Relaxed point defects in Ag2HgSiTe3Se (Cm)

Each is one defect in a periodic cell, named by the atoms that it adds and removes. Nearby atoms may have rearranged, and its site needn't be the most stable one. Unless it was free, the lattice is the bulk crystal's, which may come from another functional.

Pd in place of one Ag atom (Ag11Hg6PdSe6Si6Te18, charge +1), relaxed in r2SCAN+rVV10:
48
Lattice="-8.8056 4.3507 6.0138 -4.5284 8.7014 -6.0828 -4.5284 -8.7014 -6.0828" pbc="T T T"
Hg -7.387 0.026 -9.256
Si -6.989 4.373 -8.892
Se -8.93 4.391 -7.766
Te -9.431 -0.009 -7.366
Ag -8.704 -2.395 -6.103
Ag -13.212 1.998 -6.146
Ag -8.753 2.401 -6.119
Ag -8.755 6.333 -6.052
Te -15.624 6.805 -4.573
Te -6.501 -6.754 -4.489
Te -11.046 -2.379 -4.523
Te -15.486 1.941 -4.455
Te -6.608 1.938 -4.481
Te -11.064 2.403 -4.503
Te -11.099 6.306 -4.49
Te -6.579 -2.003 -4.439
Te -6.597 6.729 -4.434
Hg -7.271 -4.433 -3.152
Hg -11.624 0.007 -3.18
Hg -2.906 -0.033 -3.156
Hg -7.199 4.31 -3.132
Hg -11.631 8.694 -3.138
Si -6.936 -0.019 -2.882
Si -11.349 4.34 -2.877
Si -6.928 8.711 -2.867
Si -2.435 4.288 -2.805
Se -13.305 4.309 -1.75
Se -8.874 0.005 -1.739
Se -4.372 4.313 -1.668
Se -8.87 8.718 -1.723
Te -9.357 -4.311 -1.294
Te -13.648 -0.175 -1.276
Te -4.933 0.002 -1.276
Te -9.32 4.364 -1.309
Te -13.733 8.76 -1.303
Pd -13.095 -2.476 -0.15
Ag -8.611 1.974 -0.074
Ag -13.079 2.334 -0.09
Ag -13.107 6.312 -0.123
Ag -13.089 11.235 -0.077
Ag -8.732 -1.908 0.007
Ag -4.177 2.363 0.047
Ag -8.675 6.765 -0.036
Te -10.936 1.958 1.574
Te -6.517 2.399 1.622
Te -10.983 6.701 1.576
Si -6.83 4.395 3.195
Se -8.83 4.436 4.279

Pd in place of one Ag atom (Ag11Hg6PdSe6Si6Te18, charge +3), relaxed in r2SCAN+rVV10:
48
Lattice="-8.8056 4.3507 6.0138 -4.5284 8.7014 -6.0828 -4.5284 -8.7014 -6.0828" pbc="T T T"
Hg -7.23 -0.042 -9.176
Si -11.331 -0.037 -8.921
Si -7.039 4.4 -8.872
Se -8.976 4.393 -7.718
Te -9.321 -0.053 -7.322
Ag -13.216 1.913 -6.157
Ag -8.617 -2.499 -6.106
Ag -8.797 2.389 -6.097
Ag -8.82 6.359 -6.03
Te -6.498 -6.792 -4.535
Te -10.996 -2.387 -4.533
Te -15.508 1.918 -4.517
Te -6.649 1.954 -4.47
Te -11.11 2.416 -4.479
Te -11.186 6.305 -4.5
Te -6.614 6.727 -4.466
Te -15.706 6.798 -4.537
Te -6.574 -1.957 -4.393
Hg -11.584 -0.021 -3.157
Hg -2.873 0.004 -3.194
Hg -7.3 4.324 -3.178
Hg -11.713 8.725 -3.198
Hg -7.138 -4.425 -3.117
Si -11.324 -4.313 -2.901
Si -11.426 4.354 -2.864
Si -6.931 0.022 -2.823
Si -2.417 4.286 -2.834
Se -4.391 4.312 -1.751
Se -8.797 8.71 -1.81
Se -8.879 0.042 -1.688
Se -13.363 4.351 -1.697
Te -9.298 -4.367 -1.317
Te -13.662 -0.143 -1.29
Te -4.874 0.03 -1.27
Te -9.363 4.395 -1.318
Te -13.767 8.762 -1.323
Pd -13.131 -2.464 -0.112
Ag -13.135 2.341 -0.097
Ag -13.13 6.361 -0.069
Ag -8.601 6.805 -0.072
Ag -13.127 11.229 -0.092
Ag -8.837 -1.949 -0.021
Ag -8.639 2.02 -0.029
Ag -4.139 2.438 -0.003
Te -10.985 1.953 1.549
Te -10.94 6.722 1.524
Te -6.484 2.405 1.593
Se -8.794 4.435 4.262

Pd in place of one Ag atom (Ag11Hg6PdSe6Si6Te18, charge -1), relaxed in r2SCAN+rVV10:
48
Lattice="-8.8056 4.3507 6.0138 -4.5284 8.7014 -6.0828 -4.5284 -8.7014 -6.0828" pbc="T T T"
Hg -8.091 0.208 -9.857
Si -6.959 4.391 -8.996
Si -6.962 -4.305 -8.859
Se -8.913 4.303 -7.863
Te -9.491 -0.044 -7.433
Ag -8.721 2.331 -6.187
Ag -8.719 6.231 -6.153
Ag -8.77 -2.353 -6.023
Ag -13.189 1.954 -6.013
Pd -4.394 -6.893 -5.81
Te -6.685 -6.73 -4.458
Te -6.556 -1.964 -4.482
Te -6.595 1.953 -4.499
Te -10.978 2.351 -4.462
Te -6.636 6.773 -4.47
Te -11.082 -2.366 -4.408
Te -10.974 6.303 -4.445
Te -15.407 2.08 -4.283
Hg -7.282 -4.326 -3.145
Hg -7.042 4.356 -3.102
Hg -11.574 8.696 -3.064
Hg -11.659 0.036 -3.017
Hg -2.59 0.105 -2.989
Si -6.863 0.002 -2.895
Si -11.274 4.322 -2.876
Si -7.032 8.71 -2.833
Se -13.244 4.265 -1.819
Se -8.782 -0.05 -1.715
Se -4.395 4.371 -1.634
Se -8.934 8.685 -1.622
Te -9.369 -4.386 -1.27
Te -4.862 -0.033 -1.303
Te -9.227 4.308 -1.334
Te -13.774 8.653 -1.34
Te -13.761 -0.25 -1.2
Ag -13.051 2.235 -0.186
Ag -8.521 -2.041 -0.053
Ag -13.097 6.189 -0.116
Ag -8.706 1.901 -0.004
Ag -4.311 2.346 -0.011
Ag -8.716 6.67 0.042
Ag -12.983 10.943 0.024
Te -10.934 -1.748 1.378
Te -10.993 2.085 1.613
Te -11.039 6.824 1.591
Te -6.584 2.415 1.654
Si -6.886 4.37 3.266
Se -8.772 4.343 4.512

Pd in place of one Ag atom (Ag11Hg6PdSe6Si6Te18, atomic moments summing to 0.8 μB), relaxed in r2SCAN+rVV10:
48
Lattice="-8.8056 4.3507 6.0138 -4.5284 8.7014 -6.0828 -4.5284 -8.7014 -6.0828" pbc="T T T"
Hg -7.377 0.038 -9.25
Si -6.994 4.354 -8.933
Se -8.928 4.371 -7.79
Te -9.445 -0.019 -7.378
Ag -8.707 -2.399 -6.1
Ag -13.19 1.997 -6.145
Ag -8.729 2.388 -6.136
Ag -8.75 6.314 -6.078
Te -15.621 6.787 -4.595
Te -6.504 -6.76 -4.49
Te -11.05 -2.386 -4.516
Te -6.604 1.937 -4.48
Te -15.482 1.953 -4.468
Te -11.043 2.394 -4.505
Te -11.088 6.302 -4.498
Te -6.605 6.725 -4.451
Te -6.58 -2.006 -4.445
Hg -7.284 -4.443 -3.167
Hg -11.619 0.006 -3.159
Hg -2.846 -0.034 -3.136
Hg -7.19 4.317 -3.132
Hg -11.62 8.697 -3.138
Si -6.921 -0.026 -2.89
Si -11.356 4.338 -2.898
Si -6.934 8.704 -2.883
Si -2.436 4.306 -2.828
Se -13.299 4.308 -1.755
Se -8.854 -0.005 -1.735
Se -4.376 4.322 -1.684
Se -8.868 8.709 -1.72
Te -9.373 -4.324 -1.32
Te -13.689 -0.166 -1.299
Te -4.917 -0.001 -1.29
Te -9.331 4.349 -1.329
Te -13.758 8.733 -1.338
Pd -13.115 -2.477 -0.145
Ag -8.608 1.967 -0.061
Ag -13.085 2.311 -0.109
Ag -13.107 6.313 -0.123
Ag -13.086 11.17 -0.074
Ag -8.726 -1.942 -0.003
Ag -4.153 2.369 0.02
Ag -8.676 6.74 -0.04
Te -10.943 1.959 1.56
Te -6.504 2.399 1.61
Te -10.986 6.709 1.57
Si -6.855 4.379 3.182
Se -8.827 4.4 4.297

Pd in place of one Ag atom (Ag11Hg6PdSe6Si6Te18, charge +2, atomic moments summing to 0.7 μB), relaxed in r2SCAN+rVV10:
48
Lattice="-8.8056 4.3507 6.0138 -4.5284 8.7014 -6.0828 -4.5284 -8.7014 -6.0828" pbc="T T T"
Hg -7.258 -0.038 -9.173
Si -11.357 -0.026 -8.937
Si -7.03 4.391 -8.877
Se -8.961 4.389 -7.721
Te -9.358 -0.042 -7.332
Ag -13.208 1.927 -6.157
Ag -8.643 -2.471 -6.11
Ag -8.792 2.384 -6.094
Ag -8.809 6.361 -6.034
Te -6.495 -6.766 -4.524
Te -11.002 -2.381 -4.535
Te -15.496 1.925 -4.512
Te -6.632 1.961 -4.469
Te -11.099 2.406 -4.479
Te -11.172 6.308 -4.501
Te -6.604 6.723 -4.463
Te -15.686 6.787 -4.536
Te -6.573 -1.969 -4.411
Hg -11.593 -0.02 -3.156
Hg -2.897 -0.002 -3.186
Hg -7.302 4.326 -3.173
Hg -11.71 8.718 -3.193
Hg -7.157 -4.416 -3.113
Si -11.317 -4.311 -2.902
Si -11.408 4.351 -2.869
Si -6.939 0.013 -2.85
Si -2.424 4.293 -2.834
Se -8.811 8.711 -1.8
Se -8.879 0.035 -1.701
Se -13.349 4.341 -1.705
Se -4.383 4.314 -1.736
Te -9.306 -4.358 -1.31
Te -13.668 -0.143 -1.29
Te -4.902 0.023 -1.275
Te -9.363 4.393 -1.309
Te -13.759 8.757 -1.317
Pd -13.134 -2.458 -0.118
Ag -13.116 2.334 -0.094
Ag -13.116 6.353 -0.076
Ag -8.611 6.8 -0.066
Ag -13.115 11.228 -0.095
Ag -8.825 -1.944 -0.02
Ag -8.634 2.016 -0.042
Ag -4.153 2.416 0.003
Te -10.941 6.715 1.545
Te -10.968 1.956 1.561
Te -6.491 2.4 1.597
Se -8.784 4.437 4.261

One Se vacancy (Ag12Hg6Se5Si6Te18), relaxed in r2SCAN+rVV10:
47
Lattice="-8.8056 4.3507 6.0138 -4.5284 8.7014 -6.0828 -4.5284 -8.7014 -6.0828" pbc="T T T"
Hg -7.573 0.001 -9.164
Si -7.029 4.311 -8.918
Se -8.947 4.3 -7.714
Te -9.59 0.08 -7.262
Ag -8.667 -2.307 -6.074
Ag -13.176 2.055 -6.031
Ag -8.94 6.269 -5.972
Ag -8.812 2.447 -5.855
Te -6.41 -1.94 -4.594
Te -6.444 1.885 -4.604
Te -6.677 -6.744 -4.481
Te -11.03 -2.418 -4.493
Te -15.563 2.038 -4.495
Te -15.539 6.679 -4.477
Te -6.7 6.751 -4.435
Te -11.14 2.509 -4.254
Te -11.171 6.207 -4.221
Hg -7.085 -4.287 -3.18
Hg -11.546 -0.037 -3.176
Hg -7.178 4.235 -3.232
Hg -2.602 -0.044 -3.106
Hg -11.573 8.729 -3.066
Si -6.781 -0.03 -2.948
Si -2.446 4.38 -2.869
Si -7.014 8.722 -2.838
Si -11.509 4.338 -2.397
Se -8.706 -0.034 -1.765
Se -4.366 4.426 -1.689
Se -8.901 8.734 -1.599
Te -9.246 -4.306 -1.359
Te -13.731 0.218 -1.366
Te -4.806 -0.047 -1.319
Te -9.185 4.306 -1.278
Te -13.798 8.478 -1.305
Ag -12.998 2.964 -0.744
Ag -12.984 5.742 -0.73
Ag -13.155 -2.219 -0.119
Ag -4.279 2.388 -0.072
Ag -13.209 10.937 -0.098
Ag -8.609 -1.935 0.031
Ag -8.744 1.874 0.042
Ag -8.741 6.709 0.07
Te -11.143 1.872 1.478
Te -11.132 6.773 1.499
Te -6.55 2.385 1.622
Si -6.802 4.345 3.219
Se -8.729 4.353 4.417

Si in place of one Hg atom (Ag12Hg5Se6Si7Te18), relaxed in r2SCAN+rVV10:
48
Lattice="-8.8056 4.3507 6.0138 -4.5284 8.7014 -6.0828 -4.5284 -8.7014 -6.0828" pbc="T T T"
Si -6.963 -4.264 -8.915
Si -6.999 4.272 -8.901
Si -6.886 0.003 -8.46
Se -8.964 4.313 -7.808
Te -9.483 -0.005 -7.656
Ag -8.804 -2.225 -6.161
Ag -8.8 2.262 -6.212
Ag -8.85 6.319 -6.182
Ag -13.36 2.075 -6.02
Te -11.058 2.355 -4.558
Te -6.715 -6.745 -4.548
Te -11.094 -2.369 -4.549
Te -6.646 -1.955 -4.532
Te -6.687 1.918 -4.527
Te -11.091 6.349 -4.521
Te -6.741 6.766 -4.532
Te -15.582 2.266 -4.267
Te -15.587 6.454 -4.264
Hg -7.187 -4.352 -3.201
Hg -2.657 -0.002 -3.19
Hg -11.497 -0.004 -3.089
Hg -6.937 4.342 -3.121
Si -11.153 4.341 -2.985
Hg -11.523 8.697 -2.997
Si -7.096 8.72 -2.951
Si -6.937 -0.025 -2.914
Se -13.074 4.348 -1.768
Se -8.834 -0.08 -1.675
Se -4.37 4.399 -1.667
Se -8.959 8.771 -1.656
Te -9.343 -4.336 -1.411
Te -13.726 -0.042 -1.352
Te -4.866 -0.003 -1.418
Te -9.17 4.328 -1.402
Te -13.778 8.73 -1.318
Ag -8.716 1.952 -0.061
Ag -13.14 2.365 -0.103
Ag -4.334 2.357 -0.077
Ag -13.173 6.313 -0.072
Ag -8.73 6.711 -0.08
Ag -13.105 -2.462 -0.002
Ag -13.134 11.166 0.025
Ag -8.844 -2.053 0.08
Te -11.004 1.842 1.532
Te -11.014 6.865 1.526
Te -6.583 2.365 1.576
Si -6.835 4.356 3.108
Se -8.76 4.347 4.294

One interstitial Te atom (Ag12Hg6Se6Si6Te19), relaxed in r2SCAN+rVV10:
49
Lattice="-8.8056 4.3507 6.0138 -4.5284 8.7014 -6.0828 -4.5284 -8.7014 -6.0828" pbc="T T T"
Hg -7.495 0.362 -9.142
Si -6.841 -4.033 -8.955
Si -6.938 4.374 -8.917
Se -8.909 4.295 -7.785
Te -9.536 -0.061 -7.351
Ag -13.16 1.95 -6.217
Ag -8.809 -2.498 -6.074
Ag -8.61 2.313 -6.131
Ag -8.681 6.182 -6.032
Ag -4.076 0.95 -5.454
Te -6.419 6.832 -4.663
Te -6.589 -6.717 -4.576
Te -6.608 -1.912 -4.555
Te -10.995 2.38 -4.596
Te -15.505 6.874 -4.597
Te -11.127 -2.425 -4.491
Te -6.482 1.911 -4.457
Te -15.343 2.382 -4.358
Te -10.996 6.294 -4.4
Hg -7.084 4.493 -3.333
Hg -7 -4.308 -3.177
Hg -11.601 0.043 -3.207
Hg -11.682 8.756 -3.059
Si -6.887 8.724 -2.999
Si -11.229 -4.406 -2.867
Si -7.13 -0.028 -2.916
Si -11.281 4.272 -2.914
Hg -3.431 0.599 -2.352
Se -9.062 -0.091 -1.751
Se -13.217 4.252 -1.801
Se -4.296 4.34 -1.821
Se -8.808 8.678 -1.84
Te -9.157 4.107 -1.49
Te -9.147 -4.35 -1.405
Te -13.701 -0.094 -1.37
Te -13.805 8.317 -1.293
Te -5.54 -0.145 -0.927
Ag -8.469 6.534 -0.41
Ag -12.749 10.571 -0.151
Ag -13.082 -2.55 -0.113
Ag -12.976 2.276 -0.087
Ag -4.24 2.376 -0.103
Ag -8.588 -1.998 0.018
Ag -8.816 1.752 0.119
Te -11.007 7.793 0.954
Te -6.528 2.371 1.567
Te -10.993 2.06 1.788
Te -10.369 5.202 1.838
Se -8.501 4.054 4.505

Se in place of one Hg atom (Ag12Hg5Se7Si6Te18), relaxed in r2SCAN+rVV10:
48
Lattice="-8.8056 4.3507 6.0138 -4.5284 8.7014 -6.0828 -4.5284 -8.7014 -6.0828" pbc="T T T"
Se -7.619 -0.016 -9.235
Si -7.031 4.391 -8.895
Se -8.983 4.361 -7.771
Te -9.493 0.001 -7.473
Ag -8.742 -2.349 -6.088
Ag -8.745 2.38 -6.112
Ag -8.79 6.332 -6.11
Ag -13.276 2.045 -5.967
Te -6.651 -6.72 -4.481
Te -11.041 -2.373 -4.471
Te -6.597 -1.966 -4.466
Te -15.655 1.899 -4.482
Te -6.613 1.908 -4.493
Te -11.016 2.36 -4.485
Te -15.638 6.804 -4.458
Te -6.657 6.763 -4.484
Te -11.033 6.338 -4.441
Hg -2.851 -0.002 -3.217
Hg -7.231 -4.345 -3.114
Hg -7.04 4.327 -3.135
Hg -11.554 -0.003 -3.039
Hg -11.64 8.68 -3.003
Si -6.948 -0.022 -2.869
Si -11.232 4.338 -2.889
Si -7.046 8.722 -2.928
Si -2.467 4.307 -2.834
Se -13.218 4.315 -1.879
Se -4.405 4.353 -1.668
Se -8.853 -0.055 -1.65
Se -8.888 8.759 -1.628
Te -9.337 -4.324 -1.287
Te -4.918 0.001 -1.322
Te -13.792 0.064 -1.335
Te -9.206 4.327 -1.346
Te -13.852 8.629 -1.28
Ag -13.189 11.069 -0.165
Ag -13.158 -2.336 -0.144
Ag -13.067 2.487 -0.064
Ag -13.086 6.168 -0.096
Ag -8.634 6.704 -0.055
Ag -8.608 1.965 -0.029
Ag -4.273 2.362 -0.019
Ag -8.739 -1.988 0.138
Te -10.971 6.753 1.543
Te -10.95 1.943 1.568
Te -6.518 2.355 1.668
Si -6.806 4.353 3.199
Se -8.76 4.373 4.306

Hg in place of one Si atom (Ag12Hg7Se6Si5Te18, charge -2), loosely relaxed in r2SCAN+rVV10:
48
Lattice="-8.8056 4.3507 6.0138 -4.5284 8.7014 -6.0828 -4.5284 -8.7014 -6.0828" pbc="T T T"
Si -7.017 4.351 -8.954
Hg -6.973 -0.012 -8.89
Se -8.941 4.343 -7.78
Te -9.404 -0.07 -7.457
Ag -13.237 1.769 -6.248
Ag -8.766 2.309 -6.167
Ag -8.736 6.357 -6.155
Ag -8.717 -2.394 -6.101
Te -11.106 2.302 -4.692
Te -11.096 6.443 -4.708
Te -15.476 1.98 -4.512
Te -15.517 6.73 -4.492
Te -6.597 6.694 -4.52
Te -6.623 -6.717 -4.442
Te -10.953 -2.363 -4.376
Te -6.654 -1.999 -4.365
Te -6.674 2.026 -4.446
Hg -11.689 0.093 -3.253
Hg -11.754 8.647 -3.305
Hg -2.737 0.049 -3.228
Hg -7.278 -4.378 -3
Hg -7.217 4.386 -2.976
Si -6.939 0.053 -2.88
Si -2.451 4.378 -2.875
Si -6.894 8.646 -2.937
Hg -11.448 4.383 -2.829
Se -8.859 8.554 -1.864
Se -8.877 0.106 -1.753
Se -4.385 4.35 -1.714
Te -13.764 -0.086 -1.38
Te -4.845 0.034 -1.393
Se -13.605 4.354 -1.363
Te -13.783 8.761 -1.402
Te -9.424 -4.403 -1.216
Te -9.191 4.388 -1.106
Ag -8.766 -1.905 -0.149
Ag -13.079 11.114 -0.057
Ag -13.117 -2.448 -0.031
Ag -8.584 1.968 0.043
Ag -13.207 2.222 -0.008
Ag -4.199 2.369 -0.049
Ag -13.181 6.469 0.018
Ag -8.526 6.805 0.047
Te -10.989 1.944 1.527
Te -10.945 6.816 1.504
Te -6.443 2.393 1.672
Si -6.826 4.355 3.201
Se -8.795 4.343 4.298

Hg in place of one Si atom (Ag12Hg7Se6Si5Te18), loosely relaxed in r2SCAN+rVV10:
48
Lattice="-8.8056 4.3507 6.0138 -4.5284 8.7014 -6.0828 -4.5284 -8.7014 -6.0828" pbc="T T T"
Hg -7.052 -0.011 -8.954
Si -6.982 4.345 -8.952
Se -8.918 4.346 -7.822
Te -9.41 -0.06 -7.411
Ag -13.21 1.817 -6.219
Ag -8.741 2.336 -6.193
Ag -8.678 6.345 -6.199
Ag -8.766 -2.394 -6.075
Te -11.058 2.295 -4.684
Te -11.032 6.41 -4.726
Te -15.478 1.96 -4.501
Te -15.481 6.724 -4.5
Te -6.576 6.7 -4.496
Te -6.591 -6.712 -4.441
Te -11.016 -2.377 -4.376
Te -6.678 -2.005 -4.353
Te -6.666 2.011 -4.443
Hg -11.758 0.089 -3.262
Hg -11.784 8.619 -3.348
Hg -2.815 0.025 -3.213
Hg -7.351 -4.404 -3.065
Hg -7.207 4.381 -3.017
Si -6.969 0.041 -2.857
Si -6.9 8.666 -2.917
Hg -11.373 4.385 -2.792
Si -2.455 4.374 -2.826
Se -8.925 0.098 -1.753
Se -8.878 8.607 -1.846
Se -4.396 4.355 -1.683
Se -13.598 4.341 -1.452
Te -13.733 8.707 -1.394
Te -13.747 -0.019 -1.337
Te -4.878 0.039 -1.342
Te -9.415 -4.384 -1.205
Te -9.125 4.382 -1.09
Ag -13.08 -2.417 -0.063
Ag -8.706 -1.889 -0.137
Ag -13.069 11.086 -0.077
Ag -8.572 1.936 0.035
Ag -4.188 2.383 -0.025
Ag -13.166 6.384 0.016
Ag -8.575 6.842 0.019
Ag -13.208 2.322 0.051
Te -10.963 1.957 1.539
Te -10.954 6.797 1.547
Te -6.45 2.393 1.68
Si -6.858 4.343 3.248
Se -8.828 4.34 4.328

Hg in place of one Si atom (Ag12Hg7Se6Si5Te18, charge -1, atomic moments summing to 0.7 μB), loosely relaxed in r2SCAN+rVV10:
48
Lattice="-8.8056 4.3507 6.0138 -4.5284 8.7014 -6.0828 -4.5284 -8.7014 -6.0828" pbc="T T T"
Si -7.008 4.347 -8.956
Hg -7.006 -0.011 -8.916
Se -8.933 4.344 -7.792
Te -9.409 -0.064 -7.436
Ag -13.229 1.785 -6.234
Ag -8.76 2.315 -6.176
Ag -8.719 6.357 -6.173
Ag -8.728 -2.394 -6.097
Te -11.087 2.3 -4.689
Te -11.074 6.436 -4.72
Te -15.478 1.974 -4.51
Te -15.511 6.727 -4.497
Te -6.59 6.7 -4.511
Te -6.619 -6.72 -4.442
Te -10.975 -2.371 -4.385
Te -6.661 -1.999 -4.362
Te -6.673 2.016 -4.447
Hg -11.71 0.085 -3.257
Hg -11.778 8.643 -3.324
Hg -2.757 0.04 -3.223
Hg -7.28 -4.386 -3.016
Hg -7.205 4.386 -3.001
Si -6.949 0.046 -2.869
Si -2.449 4.376 -2.861
Si -6.901 8.654 -2.926
Hg -11.42 4.395 -2.814
Se -8.874 8.575 -1.855
Se -8.898 0.1 -1.752
Se -4.385 4.353 -1.706
Te -13.757 -0.06 -1.366
Te -4.854 0.037 -1.374
Se -13.602 4.349 -1.399
Te -13.77 8.739 -1.399
Te -9.412 -4.399 -1.217
Te -9.159 4.384 -1.108
Ag -8.752 -1.904 -0.145
Ag -13.078 11.104 -0.064
Ag -13.116 -2.44 -0.04
Ag -8.582 1.955 0.036
Ag -13.207 2.259 0.013
Ag -4.197 2.376 -0.045
Ag -13.18 6.438 0.02
Ag -8.543 6.818 0.032
Te -10.978 1.946 1.53
Te -10.946 6.809 1.513
Te -6.447 2.394 1.669
Si -6.833 4.35 3.218
Se -8.803 4.341 4.308

One Hg vacancy (Ag12Hg5Se6Si6Te18), loosely relaxed in r2SCAN+rVV10:
47
Lattice="-8.8056 4.3507 6.0138 -4.5284 8.7014 -6.0828 -4.5284 -8.7014 -6.0828" pbc="T T T"
Si -6.976 4.314 -8.942
Te -9.243 0.003 -7.758
Se -8.914 4.361 -7.769
Ag -8.806 -2.198 -6.228
Ag -8.818 2.235 -6.229
Ag -8.824 6.329 -6.099
Ag -13.405 1.987 -5.955
Te -6.65 -6.765 -4.516
Te -11.039 -2.378 -4.504
Te -6.651 -1.942 -4.53
Te -6.659 1.924 -4.541
Te -11.056 2.373 -4.543
Te -11.12 6.306 -4.527
Te -6.668 6.805 -4.504
Te -15.564 2.134 -4.24
Te -15.545 6.574 -4.23
Hg -7.134 -4.365 -3.174
Hg -11.655 0.004 -3.163
Hg -2.864 -0.004 -3.184
Hg -7.016 4.357 -3.169
Hg -11.556 8.667 -3.051
Si -11.3 -4.335 -2.863
Si -6.976 -0.013 -2.899
Si -11.252 4.334 -2.897
Si -2.458 4.4 -2.848
Si -6.95 8.73 -2.812
Se -13.237 4.339 -1.854
Se -8.894 -0.027 -1.707
Se -8.914 8.748 -1.654
Se -4.387 4.343 -1.649
Te -9.195 4.361 -1.358
Te -9.24 -4.348 -1.33
Te -13.744 -0.056 -1.309
Te -4.946 -0.004 -1.328
Te -13.749 8.741 -1.293
Ag -8.7 1.969 -0.057
Ag -13.114 2.42 -0.139
Ag -13.111 6.268 -0.142
Ag -12.99 -2.414 0.014
Ag -4.3 2.359 0.003
Ag -8.691 6.745 -0.013
Ag -13.026 11.115 0.011
Ag -8.916 -1.95 0.082
Te -11.009 1.954 1.566
Te -6.57 2.385 1.624
Te -11.016 6.761 1.579
Se -8.718 4.361 4.357

One Si vacancy (Ag12Hg6Se6Si5Te18), loosely relaxed in r2SCAN+rVV10:
47
Lattice="-8.8056 4.3507 6.0138 -4.5284 8.7014 -6.0828 -4.5284 -8.7014 -6.0828" pbc="T T T"
Hg -7.336 -0.038 -9.077
Si -6.84 -4.362 -9.038
Si -6.864 4.363 -9.024
Se -8.772 4.368 -7.835
Te -9.524 0.014 -7.325
Ag -8.702 -2.466 -6.252
Ag -13.209 1.892 -6.235
Ag -8.491 2.346 -6.171
Ag -8.476 6.361 -6.14
Ag -4.498 6.74 -5.9
Ag -4.604 2.15 -5.828
Te -10.987 2.374 -4.713
Te -10.998 6.37 -4.729
Te -15.475 2.003 -4.56
Te -6.582 -6.797 -4.504
Te -11.002 -2.443 -4.543
Te -6.675 -1.937 -4.486
Te -15.466 6.687 -4.516
Te -6.63 6.471 -4.162
Te -6.719 2.258 -4.112
Hg -11.48 0.012 -3.287
Hg -11.538 8.706 -3.282
Hg -7.191 -4.395 -3.219
Hg -2.663 0.008 -3.035
Si -6.943 8.61 -2.952
Si -6.908 0.075 -2.936
Te -11.489 4.388 -2.717
Se -4.274 4.314 -1.877
Se -8.858 0.106 -1.755
Se -8.895 8.589 -1.775
Hg -8.103 4.321 -1.655
Te -13.612 -0.004 -1.472
Te -13.638 8.765 -1.46
Te -9.31 -4.36 -1.37
Se -13.725 4.466 -1.449
Te -4.9 -0.033 -1.296
Ag -8.72 -1.924 -0.158
Ag -4.096 2.408 -0.161
Ag -13.064 -2.367 -0.109
Ag -8.622 6.665 -0.07
Ag -8.566 1.987 -0.006
Ag -13.176 2.346 -0.042
Te -10.969 6.683 1.45
Te -10.94 2.021 1.471
Te -6.4 2.436 1.544
Si -6.827 4.337 3.175
Se -8.747 4.3 4.362

One Si vacancy (Ag12Hg6Se6Si5Te18, charge +2), loosely relaxed in r2SCAN+rVV10:
47
Lattice="-8.8056 4.3507 6.0138 -4.5284 8.7014 -6.0828 -4.5284 -8.7014 -6.0828" pbc="T T T"
Hg -7.423 0.014 -9.114
Si -6.843 -4.352 -8.978
Si -6.976 4.357 -8.998
Se -8.941 4.372 -7.907
Te -9.547 -0.056 -7.294
Ag -8.801 2.402 -6.292
Ag -13.289 1.828 -6.237
Ag -8.777 6.287 -6.214
Ag -8.647 -2.336 -5.999
Ag -4.488 2.057 -5.941
Te -11.104 2.361 -4.658
Te -11.095 6.396 -4.636
Te -11.037 -2.458 -4.52
Te -15.512 2.008 -4.481
Te -6.807 1.963 -4.466
Te -15.477 6.694 -4.481
Te -6.709 6.785 -4.508
Te -6.5 -6.711 -4.36
Te -6.549 -2.001 -4.346
Hg -11.587 -0.024 -3.283
Hg -6.123 4.376 -3.295
Hg -11.751 8.759 -3.278
Hg -7.362 -4.384 -3.099
Hg -2.587 -0.023 -2.964
Si -6.972 8.706 -2.857
Si -6.893 0 -2.84
Te -11.413 4.366 -2.692
Se -8.887 0.105 -1.79
Se -8.978 8.586 -1.838
Se -13.672 4.411 -1.551
Se -4.137 4.329 -1.52
Te -13.65 -0.015 -1.399
Te -13.781 8.722 -1.397
Te -9.435 -4.364 -1.272
Te -4.877 0.017 -1.275
Ag -8.745 -1.888 -0.165
Ag -13.047 -2.369 -0.077
Ag -13.163 2.361 -0.08
Ag -13.162 11.032 0.013
Ag -4.083 2.278 0.074
Ag -8.611 1.56 0.276
Ag -8.651 7.203 0.264
Te -11.007 2.003 1.517
Te -11.036 6.703 1.542
Te -6.457 2.448 1.582
Si -6.905 4.345 3.208
Se -8.813 4.314 4.406

One Si vacancy (Ag12Hg6Se6Si5Te18, charge +1, atomic moments summing to 0.7 μB), loosely relaxed in r2SCAN+rVV10:
47
Lattice="-8.8056 4.3507 6.0138 -4.5284 8.7014 -6.0828 -4.5284 -8.7014 -6.0828" pbc="T T T"
Si -6.967 4.386 -8.989
Hg -6.826 0.032 -8.754
Se -8.877 4.384 -7.758
Te -9.33 -0.001 -7.428
Ag -8.917 2.364 -6.069
Ag -8.832 -2.352 -6.038
Ag -13.18 1.926 -6.005
Ag -9.084 6.34 -5.967
Te -6.6 -6.734 -4.478
Te -11.152 -2.431 -4.504
Te -15.613 2.005 -4.542
Te -6.684 1.976 -4.47
Te -6.751 6.715 -4.452
Te -15.472 6.767 -4.526
Te -6.643 -1.978 -4.44
Te -11.078 2.496 -4.39
Te -11.098 6.078 -4.13
Hg -11.694 0.054 -3.34
Hg -2.735 0.013 -3.232
Hg -11.6 8.619 -3.239
Hg -7.1 -4.385 -3.03
Si -6.864 0.008 -2.861
Hg -7.031 4.32 -2.856
Si -2.502 4.363 -2.947
Si -6.871 8.7 -2.867
Si -11.314 -4.332 -2.794
Se -13.146 4.326 -2.084
Se -8.771 0.046 -1.658
Se -4.393 4.369 -1.656
Te -9.457 4.292 -1.57
Se -8.77 8.679 -1.65
Te -13.805 0.062 -1.44
Te -13.757 8.683 -1.388
Te -4.807 -0.004 -1.318
Te -9.256 -4.304 -1.23
Ag -13.367 6.108 -0.269
Ag -13.309 2.583 -0.223
Ag -8.761 6.509 -0.156
Ag -13.092 -2.291 -0.072
Ag -8.648 2.123 -0.045
Ag -4.263 2.384 0.017
Ag -13.275 11.079 -0.038
Ag -8.453 -1.838 0.112
Te -11.08 1.99 1.411
Te -11.142 6.765 1.408
Te -6.531 2.403 1.667
Se -8.757 4.387 4.374
